Relaxed structures from a DFT study of CH2N adsorbed on Ni(111)

They can include metastable forms and reference structures, such as a clean host or a free molecule. Learned potentials proposed many of the starting structures, and made any amorphous part.

A slab (CH2NNi64, net moment 39 μB), relaxed in rev-vdW-DF2 with the first 32 atoms held:
68
Lattice="9.8909 0 0 -4.9455 8.5658 0 0 0 22.5" pbc="T T F"
Ni 0 0 6
Ni 2.473 0 6
Ni 4.946 0 6
Ni 7.418 0 6
Ni -1.236 2.141 6
Ni 1.236 2.141 6
Ni 3.709 2.141 6
Ni 6.182 2.141 6
Ni -2.473 4.283 6
Ni 0 4.283 6
Ni 2.473 4.283 6
Ni 4.946 4.283 6
Ni -3.709 6.424 6
Ni -1.236 6.424 6
Ni 1.236 6.424 6
Ni 3.709 6.424 6
Ni 0 1.428 8.019
Ni 2.473 1.428 8.019
Ni 4.946 1.428 8.019
Ni 7.418 1.428 8.019
Ni -1.236 3.569 8.019
Ni 1.236 3.569 8.019
Ni 3.709 3.569 8.019
Ni 6.182 3.569 8.019
Ni -2.473 5.71 8.019
Ni 0 5.71 8.019
Ni 2.473 5.71 8.019
Ni 4.946 5.71 8.019
Ni -3.709 7.852 8.019
Ni -1.236 7.852 8.019
Ni 1.236 7.852 8.019
Ni 3.709 7.852 8.019
Ni 1.238 0.706 10.028
Ni 3.716 0.705 10.028
Ni 6.187 0.708 10.027
Ni 8.658 0.708 10.026
Ni 0 2.849 10.024
Ni 4.956 2.85 10.024
Ni 2.478 2.85 10.031
Ni -1.238 4.995 10.041
Ni 1.24 4.995 10.024
Ni 3.715 4.996 10.024
Ni 6.193 4.996 10.041
Ni -2.469 7.132 10.03
Ni 2.477 7.134 10.026
Ni 7.424 2.87 10.062
Ni -0.009 7.123 10.051
Ni 4.963 7.125 10.052
Ni 2.476 0.043 12.015
Ni 9.888 -0.001 12.024
Ni 1.244 2.137 12.028
Ni 3.715 2.136 12.028
Ni 6.177 2.108 12.027
Ni 8.673 2.108 12.027
Ni 0.048 4.255 12.004
Ni 2.479 4.276 12.027
Ni 4.91 4.257 12.003
Ni 1.253 6.417 12.026
Ni 3.704 6.42 12.026
Ni 0.013 8.564 12.025
Ni 2.477 8.555 12.029
Ni -1.19 6.445 12.108
Ni 6.148 6.446 12.109
Ni 7.424 4.188 12.151
N -2.462 5.756 13.244
C -2.462 4.781 14.166
H -1.526 4.516 14.67
H 6.492 4.519 14.67

A slab (CH2NNi64, net moment 39.2 μB), relaxed in rev-vdW-DF2 with the first 32 atoms held:
68
Lattice="9.8909 0 0 -4.9455 8.5658 0 0 0 22.5" pbc="T T F"
Ni 0 0 6
Ni 2.473 0 6
Ni 4.946 0 6
Ni 7.418 0 6
Ni -1.236 2.141 6
Ni 1.236 2.141 6
Ni 3.709 2.141 6
Ni 6.182 2.141 6
Ni -2.473 4.283 6
Ni 0 4.283 6
Ni 2.473 4.283 6
Ni 4.946 4.283 6
Ni -3.709 6.424 6
Ni -1.236 6.424 6
Ni 1.236 6.424 6
Ni 3.709 6.424 6
Ni 0 1.428 8.019
Ni 2.473 1.428 8.019
Ni 4.946 1.428 8.019
Ni 7.418 1.428 8.019
Ni -1.236 3.569 8.019
Ni 1.236 3.569 8.019
Ni 3.709 3.569 8.019
Ni 6.182 3.569 8.019
Ni -2.473 5.71 8.019
Ni 0 5.71 8.019
Ni 2.473 5.71 8.019
Ni 4.946 5.71 8.019
Ni -3.709 7.852 8.019
Ni -1.236 7.852 8.019
Ni 1.236 7.852 8.019
Ni 3.709 7.852 8.019
Ni 1.24 0.715 10.02
Ni 3.713 0.711 10.03
Ni 6.186 0.708 10.029
Ni 8.659 0.71 10.03
Ni 0.002 2.865 10.047
Ni 2.479 2.864 10.04
Ni 4.949 2.852 10.029
Ni 7.423 2.852 10.029
Ni -1.224 4.985 10.047
Ni 1.238 4.993 10.027
Ni 3.704 4.988 10.042
Ni 6.186 4.994 10.03
Ni -2.467 7.134 10.019
Ni 0.014 7.13 10.041
Ni 2.468 7.129 10.042
Ni 4.945 7.133 10.024
Ni 4.947 0.006 12.027
Ni 7.425 0.005 12.027
Ni 1.248 2.093 12.005
Ni 3.723 2.131 12.027
Ni 6.184 2.135 12.031
Ni 8.643 2.12 12.025
Ni 4.96 4.273 12.027
Ni 7.399 4.274 12.025
Ni -3.704 6.423 12.024
Ni -1.27 6.448 12.004
Ni 3.754 6.442 12.016
Ni -4.939 8.563 12.024
Ni -2.47 8.561 12.024
Ni -0.052 4.247 12.146
Ni 2.518 4.257 12.118
Ni 1.241 6.462 12.116
N 1.291 5.022 13.265
C 0.44 4.53 14.178
H 0.677 3.585 14.678
H -0.264 5.205 14.677
